Relaxed structures: Pnma Sr2Ge(001) on P2/c YTaO4(001)

2 cells of Sr2Ge(001) on 3 of YTaO4(001), with [010] along [100]; the film is strained by +0.5% and −0.6% in the plane and +0.1% along its normal. The learned potential PET-MAD placed the film on the substrate, for up to three pairs of terminations. DFT then relaxed up to 6 Å on each side of the interface, with the rest of the substrate held and the rest of the film rigid, and the same atoms of each slab alone.

The interface (20 Ge, 84 O, 40 Sr, 21 Ta and 21 Y atoms), relaxed in r2SCAN+rVV10:
186
Lattice="5.1082 0 0 0 16.295 0 0 0 56" pbc="T T F"
O 0.202 2.719 6.959
O 0.202 8.15 6.959
O 0.202 13.582 6.959
O 3.307 0.319 7.13
O 3.307 5.75 7.13
O 3.307 11.182 7.13
Ta 4.409 1.507 8.006
Y 1.83 4.14 8.049
Ta 4.409 6.939 8.006
Y 1.83 9.572 8.049
Ta 4.409 12.371 8.006
Y 1.83 15.003 8.049
O 0.621 0.374 8.758
O 0.621 5.806 8.758
O 0.621 11.238 8.758
O 3.093 2.471 9.098
O 3.093 7.902 9.098
O 3.093 13.334 9.098
O 0.446 2.992 9.569
O 0.446 8.424 9.569
O 0.446 13.855 9.569
O 3.041 5.033 9.823
O 3.041 10.465 9.823
O 3.041 15.897 9.823
Y 1.645 1.291 10.649
Y 1.645 6.723 10.649
Y 1.645 12.155 10.649
Ta 4.214 3.819 10.66
Ta 4.214 9.251 10.66
Ta 4.214 14.683 10.66
O 0.248 5.043 11.467
O 0.248 10.475 11.467
O 0.248 15.907 11.467
O 2.868 3.033 11.874
O 2.868 8.465 11.874
O 2.868 13.896 11.874
O 0.135 2.419 12.085
O 0.135 7.851 12.085
O 0.135 13.283 12.085
O 2.726 0.444 12.501
O 2.726 5.876 12.501
O 2.726 11.307 12.501
Ta 3.907 1.658 13.294
Y 1.353 4.16 13.294
Ta 3.907 7.089 13.294
Y 1.353 9.592 13.294
Ta 3.907 12.521 13.294
Y 1.353 15.024 13.294
O 5.089 0.444 14.087
O 5.089 5.876 14.087
O 5.089 11.307 14.087
O 2.576 2.378 14.569
O 4.938 3.053 14.648
O 2.576 7.81 14.569
O 4.938 8.485 14.648
O 2.576 13.242 14.569
O 4.938 13.917 14.648
O 2.425 4.988 15.13
O 2.425 10.419 15.13
O 2.425 15.851 15.13
Y 1.053 1.271 15.923
Ta 3.607 3.774 15.923
Y 1.053 6.703 15.923
Ta 3.607 9.206 15.923
Y 1.053 12.135 15.923
Ta 3.607 14.637 15.923
O 4.788 4.988 16.716
O 4.788 10.419 16.716
O 4.788 15.851 16.716
O 2.275 3.053 17.198
O 2.275 8.485 17.198
O 2.275 13.917 17.198
O 4.637 2.378 17.277
O 4.637 7.81 17.277
O 4.637 13.242 17.277
O 2.124 0.444 17.76
O 2.124 5.876 17.76
O 2.124 11.307 17.76
Ta 3.306 1.658 18.552
Y 0.752 4.16 18.552
Ta 3.306 7.089 18.552
Y 0.752 9.592 18.552
Ta 3.306 12.521 18.552
Y 0.752 15.024 18.552
O 4.488 0.444 19.345
O 4.488 5.876 19.345
O 4.488 11.307 19.345
O 1.989 13.327 19.74
O 1.923 2.385 19.795
O 1.954 7.813 19.786
O 4.309 8.493 19.886
O 4.296 2.993 19.978
O 4.377 13.936 19.984
O 1.849 10.48 20.332
O 1.844 15.877 20.439
O 1.766 5.007 20.452
Y 0.522 12.111 21.113
Y 0.468 1.243 21.237
Ta 2.873 3.733 21.183
Y 0.342 6.792 21.236
Ta 2.946 9.14 21.192
Ta 3.058 14.679 21.203
O 4.087 4.941 21.974
O 3.944 10.661 22.053
O 4.098 15.976 22.144
O 1.459 8.504 22.157
O 1.871 13.654 22.269
O 1.595 2.985 22.401
O 3.976 8.027 22.498
O 4.349 13.287 22.694
O 4.099 2.305 22.759
O 1.411 11.18 23.065
O 1.637 0.04 23.23
O 1.057 6.024 23.392
Ta 3.03 12.051 23.501
Y 0.141 9.434 23.593
Y 5.108 4.171 23.676
Ta 3.162 0.974 23.815
Y 0.594 14.535 24.059
O 4.388 0.031 24.834
O 3.436 5.307 24.78
O 3.954 11.001 24.76
O 2.398 13.274 24.76
Ta 2.011 6.552 24.898
O 1.647 8.421 25.078
O 2.393 1.991 25.171
Sr 3.184 3.729 26.656
Sr 0.657 0.83 26.819
Sr 3.292 12.278 26.792
Ge 0.792 5.699 26.973
Sr 0.864 9.14 27.279
Ge 0.683 14.09 27.436
Sr 3.35 6.678 28.927
Sr 3.227 15.131 28.938
Ge 3.328 1.931 29.175
Ge 3.346 9.825 29.178
Sr 0.751 3.84 29.782
Sr 0.714 12.244 29.905
Sr 0.698 0.014 31.24
Sr 0.746 8.199 31.314
Ge 3.283 5.972 31.984
Ge 3.283 14.119 31.984
Sr 3.284 2.725 32.215
Sr 3.284 10.873 32.215
Sr 0.731 5.196 33.714
Sr 0.731 13.343 33.714
Ge 0.731 1.945 33.944
Ge 0.731 10.092 33.944
Sr 3.285 7.903 34.635
Sr 3.285 16.05 34.635
Sr 3.29 3.831 36.082
Sr 3.29 11.978 36.082
Ge 0.735 6.018 36.774
Ge 0.735 14.166 36.774
Sr 0.734 1.117 37.001
Sr 0.734 9.265 37.001
Sr 3.287 6.795 38.508
Sr 3.287 14.942 38.508
Ge 3.287 1.898 38.736
Ge 3.287 10.045 38.736
Sr 0.733 4.086 39.431
Sr 0.733 12.233 39.431
Sr 0.728 0.014 40.872
Sr 0.728 8.161 40.872
Ge 3.283 5.972 41.567
Ge 3.283 14.119 41.567
Sr 3.284 2.725 41.798
Sr 3.284 10.873 41.798
Sr 0.731 5.196 43.297
Sr 0.731 13.343 43.297
Ge 0.731 1.945 43.527
Ge 0.731 10.092 43.527
Sr 3.285 7.903 44.218
Sr 3.285 16.05 44.218
Sr 3.288 3.871 45.679
Sr 3.288 12.018 45.679
Sr 0.732 1.003 46.52
Ge 0.731 5.949 46.476
Sr 0.732 9.151 46.52
Ge 0.731 14.097 46.476
Ge 3.284 1.928 48.122
Ge 3.284 10.076 48.122
Sr 3.285 6.955 48.276
Sr 3.285 15.102 48.276
Sr 0.732 3.583 48.925
Sr 0.732 11.73 48.925

The strained slab of Pnma Sr2Ge(001) alone (20 Ge and 40 Sr atoms), relaxed in r2SCAN+rVV10:
60
Lattice="5.1082 0 0 0 16.295 0 0 0 35.84" pbc="T T F"
Sr 3.089 4.306 6.755
Sr 3.089 12.454 6.755
Sr 0.535 0.955 7.423
Sr 0.535 9.103 7.423
Ge 0.535 5.955 7.557
Ge 0.535 14.102 7.557
Ge 3.09 1.957 9.192
Sr 3.09 6.894 9.152
Ge 3.09 10.105 9.193
Sr 3.09 15.041 9.152
Sr 0.536 4.029 9.996
Sr 0.536 12.176 9.996
Sr 0.535 8.138 11.466
Sr 0.535 16.286 11.466
Ge 3.088 5.971 12.153
Ge 3.088 14.118 12.153
Sr 3.089 2.725 12.384
Sr 3.089 10.872 12.384
Sr 0.535 5.195 13.883
Sr 0.535 13.343 13.883
Ge 0.535 1.944 14.113
Ge 0.535 10.092 14.113
Sr 3.09 7.902 14.804
Sr 3.09 16.05 14.804
Sr 3.095 3.83 16.251
Sr 3.095 11.977 16.251
Ge 0.539 6.017 16.943
Ge 0.539 14.165 16.943
Sr 0.538 1.116 17.17
Sr 0.538 9.264 17.17
Sr 3.092 6.794 18.677
Sr 3.092 14.941 18.677
Ge 3.092 1.897 18.905
Ge 3.092 10.045 18.905
Sr 0.537 4.085 19.6
Sr 0.537 12.233 19.6
Sr 0.532 0.013 21.041
Sr 0.532 8.161 21.041
Ge 3.088 5.971 21.736
Ge 3.088 14.118 21.736
Sr 3.089 2.725 21.967
Sr 3.089 10.872 21.967
Sr 0.535 5.195 23.466
Sr 0.535 13.343 23.466
Ge 0.535 1.944 23.696
Ge 0.535 10.092 23.696
Sr 3.09 7.902 24.387
Sr 3.09 16.05 24.387
Sr 3.093 3.87 25.848
Sr 3.093 12.018 25.848
Ge 0.535 5.948 26.645
Ge 0.535 14.096 26.645
Sr 0.536 1.003 26.69
Sr 0.536 9.15 26.69
Ge 3.088 1.928 28.291
Ge 3.088 10.075 28.291
Sr 3.09 6.954 28.445
Sr 3.09 15.102 28.445
Sr 0.536 3.582 29.094
Sr 0.536 11.73 29.094
